Relaxed structures: Mo(110) on ZnGa2O4(001) (spinel structure)

The metal film is strained to fit the substrate, and the learned potential PET-MAD placed it. DFT then relaxed the substrate's upper half and the film's two nearest planes, with the rest of the film rigid.

The substrate's slab alone (32 Ga, 64 O and 16 Zn atoms), relaxed in r2SCAN+rVV10:
112
Lattice="5.8736 5.8736 0 -11.7472 11.7472 0 0 0 26.7308" pbc="T T F"
O 2.925 5.505 5.52
Zn 2.903 7.26 5.5
O -2.948 11.378 5.52
Zn -2.971 13.133 5.5
O -0.064 3.116 5.792
O 0.06 5.662 5.837
O -5.938 8.989 5.792
O 0.049 8.982 5.816
O -5.813 11.536 5.837
O -0.075 11.529 5.812
O -5.825 14.856 5.816
O -5.949 17.402 5.812
O -2.947 3.091 5.965
O 2.936 3.104 6.032
Ga 1.412 4.307 5.982
Ga -1.386 4.456 6.042
O -2.939 5.584 6.001
O -8.821 8.965 5.965
O -2.938 8.977 6.032
Ga -4.461 10.181 5.982
Ga -1.425 10.181 5.978
Ga -7.26 10.33 6.042
Ga 1.374 10.328 6.044
O -8.813 11.458 6.001
Ga -7.298 16.054 5.978
Ga -4.499 16.202 6.044
Zn -0.024 1.449 6.78
Zn -5.898 7.323 6.78
Zn -0.017 7.323 6.826
Zn -5.89 13.197 6.826
O 1.624 4.416 7.949
Ga -2.933 5.865 7.937
Ga -2.932 8.774 7.93
O -4.25 10.29 7.949
Ga -8.807 11.738 7.937
Ga -8.805 14.648 7.93
O -4.261 4.379 7.982
O -1.622 4.367 7.987
O 4.241 4.427 7.955
O -4.289 7.319 7.998
O -7.495 10.241 7.987
O -10.135 10.252 7.982
O -1.633 10.301 7.955
O -10.163 13.192 7.998
O -1.61 7.319 8.068
O 1.628 7.296 8.074
O 4.234 7.297 8.084
Ga 2.927 8.798 8.084
O -7.484 13.192 8.068
O -4.246 13.169 8.074
O -1.64 13.171 8.084
Ga -2.947 14.672 8.084
Ga 2.926 5.813 8.22
Ga -2.947 11.687 8.22
Zn 0 4.405 9.057
Zn -5.874 10.279 9.057
Zn 0 10.279 9.057
Zn -5.874 16.152 9.057
Ga 1.425 1.459 9.943
Ga -4.45 7.332 9.94
O -2.958 6.034 10.038
Ga -1.46 7.332 10.001
O -2.957 8.638 10.03
O 2.922 8.67 10.042
O -8.831 11.908 10.04
Ga -7.332 13.206 10.001
O -8.83 14.513 10.027
O -2.951 14.544 10.042
O 0 0.151 10.132
O 0.011 2.778 10.127
O -5.873 6.024 10.134
O -0.017 6.022 10.136
O 2.922 5.989 10.112
O -5.861 8.651 10.128
O -0.029 8.654 10.131
O -5.891 11.895 10.136
O -2.951 11.862 10.111
O -5.903 14.527 10.131
Ga 1.473 7.347 10.172
Ga 4.376 7.347 10.166
Ga -4.4 13.22 10.172
Ga -1.498 13.22 10.168
Zn -2.949 4.393 11.277
Zn 2.925 4.378 11.322
Zn -8.822 10.264 11.278
Zn -2.948 10.252 11.323
O -1.266 1.467 12.087
Ga -0.094 3 12.079
Ga 0.073 5.791 12.077
Ga 5.779 5.8 12.077
O -7.145 7.341 12.084
O 1.231 7.342 12.099
Ga -5.967 8.874 12.082
Ga 0.075 8.882 12.081
Ga -5.801 11.667 12.078
Ga -0.095 11.675 12.081
O -4.645 13.215 12.1
Ga -5.801 14.757 12.08
O -1.236 7.332 12.233
O -7.111 13.203 12.23
O 1.19 1.458 12.267
O 1.26 4.329 12.305
O -1.286 4.463 12.277
O -4.692 7.33 12.285
O -4.613 10.203 12.305
O -1.279 10.205 12.304
O -7.16 10.338 12.279
O 1.269 10.345 12.283
O -7.153 16.077 12.302
O -4.608 16.216 12.28
Zn -2.961 7.311 12.577
Zn -8.834 13.18 12.57

The substrate's slab alone (32 Ga, 64 O and 16 Zn atoms), relaxed in r2SCAN+rVV10:
112
Lattice="5.8736 5.8736 0 -11.7472 11.7472 0 0 0 26.7308" pbc="T T F"
O 2.925 5.505 5.52
Zn 2.903 7.26 5.5
O -2.948 11.378 5.52
Zn -2.971 13.133 5.5
O -0.064 3.116 5.792
O 0.06 5.662 5.837
O -5.938 8.989 5.792
O 0.049 8.982 5.816
O -5.813 11.536 5.837
O -0.075 11.529 5.812
O -5.825 14.856 5.816
O -5.949 17.402 5.812
O -2.947 3.091 5.965
O 2.936 3.104 6.032
Ga 1.412 4.307 5.982
Ga -1.386 4.456 6.042
O -2.939 5.584 6.001
O -8.821 8.965 5.965
O -2.938 8.977 6.032
Ga -4.461 10.181 5.982
Ga -1.425 10.181 5.978
Ga -7.26 10.33 6.042
Ga 1.374 10.328 6.044
O -8.813 11.458 6.001
Ga -7.298 16.054 5.978
Ga -4.499 16.202 6.044
Zn -0.024 1.449 6.78
Zn -5.898 7.323 6.78
Zn -0.017 7.323 6.826
Zn -5.89 13.197 6.826
O 1.624 4.416 7.949
Ga -2.933 5.865 7.937
Ga -2.932 8.774 7.93
O -4.25 10.29 7.949
Ga -8.807 11.738 7.937
Ga -8.805 14.648 7.93
O -4.261 4.379 7.982
O -1.622 4.367 7.987
O 4.241 4.427 7.955
O -4.289 7.319 7.998
O -7.495 10.241 7.987
O -10.135 10.252 7.982
O -1.633 10.301 7.955
O -10.163 13.192 7.998
O -1.61 7.319 8.068
O 1.628 7.296 8.074
O 4.234 7.297 8.084
Ga 2.927 8.798 8.084
O -7.484 13.192 8.068
O -4.246 13.169 8.074
O -1.64 13.171 8.084
Ga -2.947 14.672 8.084
Ga 2.926 5.813 8.22
Ga -2.947 11.687 8.22
Zn 0 4.405 9.057
Zn -5.874 10.279 9.057
Zn 0 10.279 9.057
Zn -5.874 16.152 9.057
Ga 1.408 1.458 9.888
Ga -4.466 7.332 9.888
O -2.983 6.033 10.035
Ga -1.482 7.332 10.025
O -2.982 8.639 10.025
O 2.913 8.669 10.041
O -8.857 11.906 10.035
Ga -7.355 13.205 10.025
O -8.856 14.512 10.025
O -2.96 14.543 10.041
O -0.027 6.018 10.128
O 2.913 5.989 10.11
O -0.038 8.656 10.123
O -5.9 11.892 10.128
O -2.96 11.863 10.11
O -5.912 14.53 10.123
O 0.011 0.156 10.162
O 0.023 2.772 10.156
O -5.862 6.029 10.162
Ga 1.459 7.345 10.172
Ga 4.369 7.347 10.179
O -5.851 8.645 10.156
Ga -4.414 13.219 10.172
Ga -1.505 13.22 10.179
Zn -2.956 4.388 11.282
Zn 2.917 4.381 11.328
Zn -8.829 10.262 11.282
Zn -2.956 10.255 11.328
O -1.302 1.468 12.076
Ga -0.098 2.98 12.132
Ga 0.049 5.779 12.065
Ga 5.775 5.818 12.128
O -7.176 7.341 12.076
O -1.316 7.332 12.142
O 1.178 7.34 12.107
Ga -5.971 8.853 12.132
Ga 0.05 8.893 12.067
Ga -5.824 11.653 12.065
Ga -0.098 11.692 12.128
O -7.19 13.205 12.142
O -4.695 13.213 12.107
Ga -5.823 14.766 12.067
O 1.25 4.33 12.296
O -1.296 4.454 12.293
O -4.623 10.203 12.296
O -1.29 10.215 12.316
O -7.17 10.327 12.293
O 1.257 10.339 12.272
O -7.163 16.088 12.316
O -4.616 16.213 12.272
O 1.097 1.456 12.596
O -4.776 7.33 12.596
Zn -3.021 7.306 12.61
Zn -8.894 13.18 12.61

The strained film alone (76 Mo atoms), relaxed in r2SCAN+rVV10:
76
Lattice="5.8736 5.8736 0 -11.7472 11.7472 0 0 0 26.7308" pbc="T T F"
Mo -0.679 2.855 15.027
Mo 2.104 3.164 15.027
Mo -4.697 5.019 15.027
Mo -1.915 5.328 15.027
Mo 0.867 5.637 15.027
Mo 3.649 5.946 15.027
Mo -5.934 7.492 15.027
Mo -3.152 7.801 15.027
Mo -0.369 8.11 15.027
Mo 2.413 8.42 15.027
Mo -7.171 9.965 15.027
Mo -4.388 10.274 15.027
Mo -1.606 10.583 15.027
Mo -11.189 12.129 15.027
Mo -8.407 12.438 15.027
Mo -5.625 12.747 15.027
Mo -2.842 13.057 15.027
Mo -6.861 15.221 15.027
Mo -4.079 15.53 15.027
Mo -1.452 1.466 17.103
Mo 1.33 1.775 17.103
Mo -2.689 3.939 17.103
Mo 0.093 4.248 17.103
Mo 2.876 4.557 17.103
Mo -3.925 6.412 17.103
Mo -1.143 6.721 17.103
Mo 1.639 7.031 17.103
Mo -7.944 8.576 17.103
Mo -5.162 8.885 17.103
Mo -2.38 9.195 17.103
Mo 0.403 9.504 17.103
Mo -9.181 11.049 17.103
Mo -6.399 11.358 17.103
Mo -3.616 11.668 17.103
Mo -0.834 11.977 17.103
Mo -7.635 13.832 17.103
Mo -4.853 14.141 17.103
Mo -6.089 16.614 17.103
Mo -0.678 2.857 19.298
Mo 2.105 3.166 19.298
Mo -4.696 5.021 19.298
Mo -1.914 5.33 19.298
Mo 0.868 5.639 19.298
Mo 3.65 5.949 19.298
Mo -5.933 7.494 19.298
Mo -3.151 7.803 19.298
Mo -0.368 8.113 19.298
Mo 2.414 8.422 19.298
Mo -7.17 9.967 19.298
Mo -4.387 10.277 19.298
Mo -1.605 10.586 19.298
Mo -11.188 12.131 19.298
Mo -8.406 12.44 19.298
Mo -5.624 12.75 19.298
Mo -2.842 13.059 19.298
Mo -6.86 15.223 19.298
Mo -4.078 15.532 19.298
Mo -1.45 1.466 21.52
Mo 1.332 1.775 21.52
Mo -2.687 3.939 21.52
Mo 0.095 4.248 21.52
Mo 2.877 4.558 21.52
Mo -3.924 6.412 21.52
Mo -1.141 6.721 21.52
Mo 1.641 7.031 21.52
Mo -7.942 8.576 21.52
Mo -5.16 8.885 21.52
Mo -2.378 9.195 21.52
Mo 0.404 9.504 21.52
Mo -9.179 11.049 21.52
Mo -6.397 11.359 21.52
Mo -3.615 11.668 21.52
Mo -0.832 11.977 21.52
Mo -7.633 13.832 21.52
Mo -4.851 14.141 21.52
Mo -6.088 16.614 21.52
